Relaxed structures: Pbam Ru5Si3(110) on Fd-3m Ge(110)

1 cell of Ru5Si3(110) on 2 of Ge(110), with [001] along [1-10]; the film is strained by +2.1% and −0.4% in the plane and −0.5% along its normal. The learned potential PET-MAD placed the film on the substrate, for up to three pairs of terminations. DFT then relaxed up to 6 Å on each side of the interface, with the rest of the substrate held and the rest of the film rigid, and the same atoms of each slab alone.

The interface (44 Ge, 4 H, 30 Ru and 18 Si atoms), relaxed in r2SCAN+rVV10:
96
Lattice="4.0008 0 0 0 11.316 0 0 0 50.4" pbc="T T F"
H 0.011 1.942 7.401
H 2.002 5.136 7.397
H 0.011 7.6 7.401
H 2.002 10.794 7.397
Ge 0.004 2.852 8.643
Ge 2.004 4.229 8.642
Ge 0.004 8.509 8.643
Ge 2.004 9.887 8.642
Ge 2.004 0.001 10.614
Ge 0.004 1.418 10.613
Ge 2.004 5.659 10.614
Ge 0.004 7.076 10.613
Ge 0.002 2.829 12.616
Ge 2.003 4.246 12.616
Ge 0.002 8.487 12.616
Ge 2.003 9.904 12.616
Ge 2 0 14.617
Ge 0 1.414 14.617
Ge 2 5.658 14.617
Ge 0 7.073 14.617
Ge 0 2.829 16.617
Ge 2 4.244 16.617
Ge 0 8.487 16.617
Ge 2 9.902 16.617
Ge 2 0 18.618
Ge 0 1.414 18.618
Ge 2 5.658 18.618
Ge 0 7.073 18.618
Ge 0 2.829 20.618
Ge 2 4.244 20.618
Ge 0 8.487 20.618
Ge 2 9.902 20.618
Ge 2 0 22.618
Ge 0 1.414 22.618
Ge 2 5.658 22.618
Ge 0 7.073 22.618
Ge 1.999 4.204 24.568
Ge 2.001 9.884 24.608
Ge 4 2.79 24.654
Ge 0 8.481 24.65
Ge 1.995 5.787 26.401
Ge 2.002 11.258 26.632
Ge 0.002 1.369 26.696
Ge 3.996 7.175 26.755
Ge 2.022 4.45 28.405
Ge 0.008 2.896 28.618
Ge 1.996 10.411 28.934
Ge 3.993 7.721 29.276
Ru 2 6.071 30.136
Ru 1.982 3.09 30.502
Ru 1.993 8.672 30.581
Si 3.992 1.495 30.826
Si 3.994 4.761 30.936
Ru 1.993 0.214 30.995
Ru 3.995 6.993 31.745
Si 3.993 9.709 31.71
Ru 3.989 3.144 32.647
Ru 1.993 5.113 32.557
Si 1.991 1.794 32.885
Si 1.994 7.481 33.001
Ru 3.992 0.407 33.087
Ru 1.993 9.846 33.135
Si 3.994 5.39 33.943
Ru 3.994 8.094 34.209
Ru 1.991 3.429 34.623
Ru 1.992 0.582 35.153
Si 3.992 2.114 35.224
Ru 1.993 6.22 35.163
Si 3.993 10.407 35.178
Ru 1.993 9.056 35.694
Ru 3.992 4.426 36.186
Si 3.993 7.116 36.386
Ru 1.996 2.609 37.139
Ru 3.992 0.707 37.208
Si 1.991 4.971 37.455
Si 1.992 10.636 37.454
Ru 3.993 9.248 37.703
Ru 1.992 7.34 37.775
Si 3.996 2.974 38.404
Ru 3.992 5.544 38.715
Ru 1.991 0.899 39.184
Ru 1.992 3.748 39.734
Si 3.992 10.859 39.678
Si 3.992 7.865 39.753
Ru 1.992 9.387 39.763
Ru 1.992 6.561 40.273
Ru 3.991 1.9 40.587
Si 3.995 4.577 40.944
Ru 1.992 0.083 41.68
Ru 3.992 9.575 41.758
Si 1.99 2.496 41.862
Si 1.992 8.215 42.045
Ru 3.991 6.77 42.115
Ru 1.997 4.899 42.288
Si 3.992 0.725 42.772
Ru 3.991 3.159 43.019

The strained slab of Pbam Ru5Si3(110) alone (30 Ru and 18 Si atoms), relaxed in r2SCAN+rVV10:
48
Lattice="4.0008 0 0 0 11.316 0 0 0 25.92" pbc="T T F"
Ru 1.992 6.003 6.58
Si 3.992 4.614 6.989
Ru 1.992 3.029 7.051
Si 3.992 1.555 7.159
Ru 1.993 8.578 7.184
Ru 1.992 0.15 7.404
Ru 3.993 6.946 7.891
Si 3.993 9.659 8.118
Ru 1.992 5.093 8.891
Ru 3.992 3.252 9.025
Si 1.992 1.81 9.21
Si 1.993 7.497 9.322
Ru 3.992 0.469 9.431
Ru 1.992 9.906 9.564
Si 3.993 5.407 10.297
Ru 3.993 8.037 10.481
Ru 1.992 3.417 10.99
Ru 1.992 0.572 11.49
Ru 1.993 6.213 11.499
Si 3.993 10.369 11.49
Si 3.992 2.09 11.551
Ru 1.993 9.047 12.044
Ru 3.992 4.416 12.536
Si 3.993 7.107 12.736
Ru 1.996 2.599 13.489
Ru 3.992 0.697 13.558
Si 1.991 4.962 13.805
Si 1.992 10.626 13.804
Ru 1.992 7.33 14.125
Ru 3.993 9.239 14.053
Si 3.996 2.964 14.754
Ru 3.992 5.535 15.065
Ru 1.991 0.889 15.534
Si 3.992 10.849 16.028
Ru 1.992 3.739 16.084
Si 3.992 7.855 16.103
Ru 1.992 9.378 16.113
Ru 1.992 6.551 16.623
Ru 3.991 1.891 16.937
Si 3.995 4.568 17.294
Ru 1.992 0.073 18.03
Ru 3.992 9.566 18.108
Si 1.99 2.486 18.212
Si 1.992 8.205 18.395
Ru 3.991 6.761 18.465
Ru 1.997 4.889 18.638
Si 3.992 0.715 19.122
Ru 3.991 3.15 19.369

The interface (44 Ge, 4 H, 30 Ru and 18 Si atoms), relaxed in r2SCAN+rVV10:
96
Lattice="4.0008 0 0 0 11.316 0 0 0 50.4" pbc="T T F"
H 0.011 1.942 7.618
H 2.002 5.136 7.614
H 0.011 7.6 7.618
H 2.002 10.794 7.614
Ge 0.004 2.852 8.86
Ge 2.004 4.229 8.86
Ge 0.004 8.509 8.86
Ge 2.004 9.887 8.86
Ge 2.004 0.001 10.831
Ge 0.004 1.418 10.831
Ge 2.004 5.659 10.831
Ge 0.004 7.076 10.831
Ge 0.002 2.829 12.834
Ge 2.003 4.246 12.833
Ge 0.002 8.487 12.834
Ge 2.003 9.904 12.833
Ge 2 0 14.834
Ge 0 1.414 14.834
Ge 2 5.658 14.834
Ge 0 7.073 14.834
Ge 0 2.829 16.835
Ge 2 4.244 16.835
Ge 0 8.487 16.835
Ge 2 9.902 16.835
Ge 2 0 18.835
Ge 0 1.414 18.835
Ge 2 5.658 18.835
Ge 0 7.073 18.835
Ge 0 2.829 20.835
Ge 2 4.244 20.835
Ge 0 8.487 20.835
Ge 2 9.902 20.835
Ge 2 0 22.836
Ge 0 1.414 22.836
Ge 2 5.658 22.836
Ge 0 7.073 22.836
Ge 0.006 2.868 24.783
Ge 1.991 4.25 24.794
Ge 3.978 8.479 24.862
Ge 1.991 9.895 24.882
Ge 0.104 1.449 26.75
Ge 1.856 5.635 26.771
Ge 3.853 7.033 26.835
Ge 2.134 0.032 26.885
Ge 1.812 4.184 28.742
Ge 3.733 2.441 28.947
Ge 3.781 8.158 29.022
Ge 2.61 10.732 29.313
Si 1.727 6.125 30.239
Ru 1.74 8.606 30.283
Ru 3.82 4.241 30.549
Ru 3.505 1.144 31.012
Ru 3.728 6.949 31.35
Si 1.741 2.93 31.514
Si 1.588 11.075 31.555
Ru 3.69 9.746 31.729
Ru 1.744 5.153 32.356
Si 1.7 7.822 32.581
Ru 3.721 3.34 33.177
Ru 1.667 1.412 33.303
Si 3.673 0.013 33.564
Si 3.725 5.7 33.617
Ru 1.684 9.988 33.795
Ru 3.691 8.115 33.882
Si 1.708 3.578 34.638
Ru 1.705 6.278 34.84
Ru 3.687 1.653 35.28
Ru 3.697 4.455 35.846
Si 1.696 8.579 35.792
Ru 3.696 10.109 35.844
Si 1.696 0.32 35.885
Ru 3.697 7.276 36.376
Ru 1.694 2.646 36.868
Si 1.696 5.336 37.068
Ru 3.699 0.829 37.82
Ru 1.695 10.243 37.889
Si 3.695 3.216 38.075
Si 3.695 8.908 38.127
Ru 3.696 5.601 38.432
Ru 1.696 7.486 38.371
Si 1.698 1.06 39.196
Ru 1.695 3.86 39.321
Ru 3.696 10.519 39.972
Ru 3.697 2.066 40.251
Ru 3.698 7.605 40.347
Si 1.696 9.245 40.297
Si 1.696 6.106 40.436
Ru 3.696 4.758 40.927
Ru 1.696 0.514 41.574
Si 1.692 3.029 41.578
Ru 1.697 7.959 42.313
Ru 3.701 9.396 42.336
Si 3.695 0.442 42.642
Si 3.697 6.505 42.67
Ru 3.69 2.789 42.827
Ru 1.696 5.146 42.775

The strained slab of Pbam Ru5Si3(110) alone (30 Ru and 18 Si atoms), relaxed in r2SCAN+rVV10:
48
Lattice="4.0008 0 0 0 11.316 0 0 0 25.6" pbc="T T F"
Si 1.678 6.108 6.502
Ru 1.678 8.515 6.66
Ru 3.678 4.278 6.985
Si 1.678 2.813 7.529
Ru 3.678 1.284 7.59
Si 1.678 11.01 7.56
Ru 3.678 6.897 7.678
Ru 3.678 9.759 7.976
Ru 1.678 5.025 8.601
Si 1.678 7.851 8.856
Ru 3.679 3.317 9.449
Ru 1.678 1.486 9.553
Si 3.678 0.07 9.792
Si 3.678 5.711 9.862
Ru 1.678 10.07 10.038
Ru 3.678 8.148 10.121
Si 1.678 3.588 10.881
Ru 1.678 6.282 11.058
Ru 3.678 1.677 11.556
Si 1.678 8.601 12.039
Si 1.678 0.342 12.131
Ru 3.679 4.477 12.092
Ru 3.678 10.13 12.091
Ru 3.679 7.298 12.622
Ru 1.676 2.667 13.114
Si 1.678 5.357 13.314
Ru 3.681 0.85 14.067
Ru 1.677 10.264 14.136
Si 3.677 3.237 14.321
Si 3.677 8.929 14.374
Ru 1.678 7.508 14.617
Ru 3.678 5.622 14.679
Si 1.68 1.081 15.443
Ru 1.677 3.881 15.568
Ru 3.678 10.54 16.219
Ru 3.679 2.087 16.497
Si 1.678 9.266 16.543
Ru 3.68 7.627 16.593
Si 1.678 6.128 16.682
Ru 3.678 4.779 17.173
Ru 1.677 0.535 17.82
Si 1.674 3.05 17.824
Ru 1.679 7.98 18.559
Ru 3.683 9.417 18.582
Si 3.677 0.463 18.888
Si 3.679 6.526 18.916
Ru 1.678 5.168 19.021
Ru 3.672 2.81 19.073

The strained slab of Pbam Ru5Si3(110) alone (30 Ru and 18 Si atoms), relaxed in r2SCAN+rVV10:
48
Lattice="4.0008 0 0 0 11.316 0 0 0 25.6" pbc="T T F"
Ru 1.997 1.978 6.532
Si 3.997 0.604 6.637
Ru 3.997 4.444 6.552
Si 3.997 6.823 6.686
Ru 3.997 9.157 6.976
Ru 1.997 10.495 7.02
Si 1.997 4.034 7.737
Ru 1.997 6.483 7.742
Ru 3.997 2.374 8.396
Si 1.997 1.043 8.908
Si 1.997 9.169 9.021
Ru 3.997 10.845 9.019
Ru 3.998 5.029 9.109
Ru 3.997 7.913 9.32
Ru 1.997 3.258 10.023
Si 1.997 6.07 10.143
Ru 3.998 1.495 10.92
Ru 1.997 10.931 10.94
Si 3.997 9.515 11.221
Si 3.997 3.886 11.274
Ru 3.996 6.279 11.537
Ru 1.996 8.188 11.465
Si 1.999 1.773 12.286
Ru 1.997 4.457 12.481
Ru 3.996 11.145 12.983
Ru 3.998 2.655 13.515
Si 1.997 6.779 13.462
Ru 3.997 8.308 13.513
Si 1.996 9.836 13.554
Ru 3.998 5.476 14.045
Ru 1.996 0.831 14.503
Si 1.998 3.536 14.716
Ru 1.996 8.386 15.535
Ru 3.998 10.31 15.455
Si 3.996 1.42 15.725
Si 3.997 7.073 15.828
Ru 1.997 5.651 16.028
Ru 3.998 3.804 16.131
Si 1.998 10.676 16.689
Ru 1.995 2.048 16.956
Ru 3.998 8.796 17.611
Ru 3.995 0.23 17.92
Si 1.997 7.411 17.909
Si 1.999 4.254 18.02
Ru 3.998 5.845 17.987
Ru 0.001 2.886 18.633
Ru 1.996 9.907 18.854
Si 1.995 1.04 19.07
